Relaxed structures: Si0.46875Ge0.53125/Si0.78125Ge0.21875 on Si0.75Ge0.25(001)

Each layer is strained to the substrate's lattice, and an alloy is one quasirandom cell.

A superlattice of the two layers (Ge37Si59), relaxed in r2SCAN:
96
Lattice="7.7584 0 0 0 7.7584 0 0 0 33.1396" pbc="T T T"
Ge 3.913 0.007 0.676
Ge 7.722 0.008 0.71
Ge 0.014 3.871 0.702
Ge 3.863 3.874 0.675
Si 5.807 0.029 2.126
Si 1.949 3.88 2.09
Ge 5.808 3.85 2.131
Ge 1.948 7.756 2.103
Si 5.791 1.911 3.516
Ge 1.967 1.972 3.505
Ge 1.967 5.785 3.515
Ge 5.791 5.85 3.518
Si 3.901 1.939 4.901
Ge 7.734 1.938 4.907
Ge 0 5.819 4.945
Si 3.879 5.818 4.936
Si 0.026 0.013 6.313
Si 3.855 0.011 6.257
Si 3.91 3.867 6.257
Si 7.727 3.866 6.312
Si 1.956 0.031 7.647
Ge 1.955 3.849 7.646
Ge 5.804 0.026 7.652
Si 5.803 3.852 7.651
Si 1.969 1.913 9.044
Si 5.789 1.968 9.044
Ge 5.787 5.787 9.045
Ge 1.97 5.85 9.045
Ge 0 1.942 10.406
Si 3.879 1.941 10.408
Si 3.882 5.819 10.457
Ge 7.754 5.818 10.459
Ge 3.914 0.013 11.821
Ge 3.85 3.868 11.822
Ge 7.721 0.015 11.878
Ge 0.028 3.866 11.884
Ge 1.953 0.006 13.252
Si 5.801 0.031 13.28
Ge 5.8 3.849 13.277
Si 1.958 3.872 13.266
Si 5.787 1.915 14.669
Ge 1.972 1.961 14.679
Ge 1.971 5.796 14.668
Ge 5.788 5.848 14.666
Si 3.91 1.917 16.065
Ge 7.725 1.941 16.069
Si 3.881 5.841 16.086
Ge 7.757 5.816 16.094
Si 3.885 0.005 17.44
Ge 3.895 3.873 17.447
Si 7.754 0.007 17.466
Si 7.744 3.871 17.48
Si 1.943 0.027 18.778
Si 1.924 3.851 18.809
Si 5.818 7.756 18.811
Si 5.837 3.88 18.852
Si 1.937 1.927 20.16
Si 5.824 1.929 20.171
Ge 1.936 5.83 20.161
Si 5.825 5.829 20.181
Si 0.005 1.932 21.519
Si 3.876 1.911 21.499
Si 3.898 5.848 21.532
Si 7.742 5.827 21.547
Si -0.001 0.007 22.884
Si 3.881 0.012 22.894
Si 0.023 3.874 22.864
Ge 3.856 3.869 22.872
Si 1.931 0.021 24.231
Si 5.829 0.025 24.236
Si 1.911 3.859 24.257
Ge 5.85 3.856 24.263
Si 1.906 1.931 25.603
Si 5.851 1.908 25.627
Ge 1.932 5.827 25.628
Ge 5.826 5.855 25.652
Si 0.002 1.929 26.996
Ge 3.877 1.908 26.967
Si 0.006 5.828 27.045
Si 3.873 5.847 27.02
Si 0.001 0.01 28.372
Ge 3.88 3.891 28.382
Si 7.757 3.868 28.359
Si 3.877 7.745 28.39
Si 1.933 0.023 29.715
Si 5.826 0.001 29.731
Si 1.909 3.855 29.734
Si 5.849 3.877 29.741
Si 1.931 1.931 31.087
Si 5.827 1.941 31.082
Ge 1.925 5.826 31.096
Si 5.832 5.816 31.082
Si 3.881 1.941 32.412
Si 7.756 1.935 32.438
Si 3.91 5.818 32.436
Si 7.726 5.823 32.47
